Computed properties of CuIrSnS4 (Imma)

CuIrSnS4 was built from CuIrGeS4 (Imma; itself a constructed crystal) by replacing Ge by Sn.

Method
We optimised the atoms and lattice with plane-wave r2SCAN, keeping the symmetry. We then ran the hybrid HSE06 on the result.

Computing times, on virtual CPUs of a shared AMD EPYC server
Method | k-points | One run
r2SCAN | 5×5×5 | 1.7 min on 1 CPU
r2SCAN+D3(BJ) | 5×5×5 | 60 s on 1 CPU
HSE06 | 3×3×3 | 47 s on 2 CPUs
DD-RSH-CAM | 3×3×3 | 61 s on 2 CPUs
One run is the wall time to compute the 14-atom cell from scratch, at fixed geometry with those k-points, plus any analysis of its bands, orbitals and charges, which differs between methods. One run of DD-RSH-CAM leaves out the run for its permittivity.

Spin-orbit coupling is left out of the properties listed below, though the crystal holds Ir. The formation energy's elemental references include the S8 molecule. For the thermal conductivity, force constants were fitted to randomly displaced supercells, with k-meshes of their own, for the phonons' Boltzmann equation with three-phonon, four-phonon and isotope scattering. The crystal is perfect, ordered and at its 0 K volume, and conduction and scattering by electrons are left out. With r2SCAN or PBEsol, half of about 90 measured crystals came within a fifth and nine in ten within a factor of 2, not counting the softest and most anharmonic, for which no value is given.

Structure
The crystal is orthorhombic (Imma). Its primitive cell in extended XYZ format, in Å:
14
Lattice="-3.5997 3.6123 5.0592 3.5997 -3.6123 5.0592 3.5997 3.6123 -5.0592" pbc="T T T"
S 0 3.605 2.381
S 3.6 0.008 2.678
S 0 0.008 2.381
S 3.6 3.605 2.678
S 1.588 5.418 0.003
S 2.011 -1.806 5.056
S 2.011 1.806 5.062
S 1.588 1.806 -0.003
Cu 3.6 1.806 1.238
Cu 0 1.806 3.822
Sn 1.8 -1.806 2.53
Sn 1.8 1.806 -2.53
Ir 0 3.612 0
Ir 0 0 0

Properties
Property | Method and value
Band gap (eV) | r2SCAN gives 0.92, HSE06 gives 1.54
Formation energy (eV/atom) | r2SCAN gives −0.573
Volume per atom (Å³) | r2SCAN gives 18.80
Mean lattice thermal conductivity at 300 K (W/(m K)) | r2SCAN gives 7.1

In r2SCAN the gap is nearly direct; the valence edge is mainly S p, Cu d and Ir d.

Stability
At 0 K, r2SCAN finds no imaginary vibration at the zone centre, though the machine-learned potential PET-OMat-S finds a vibration that is very soft or unstable.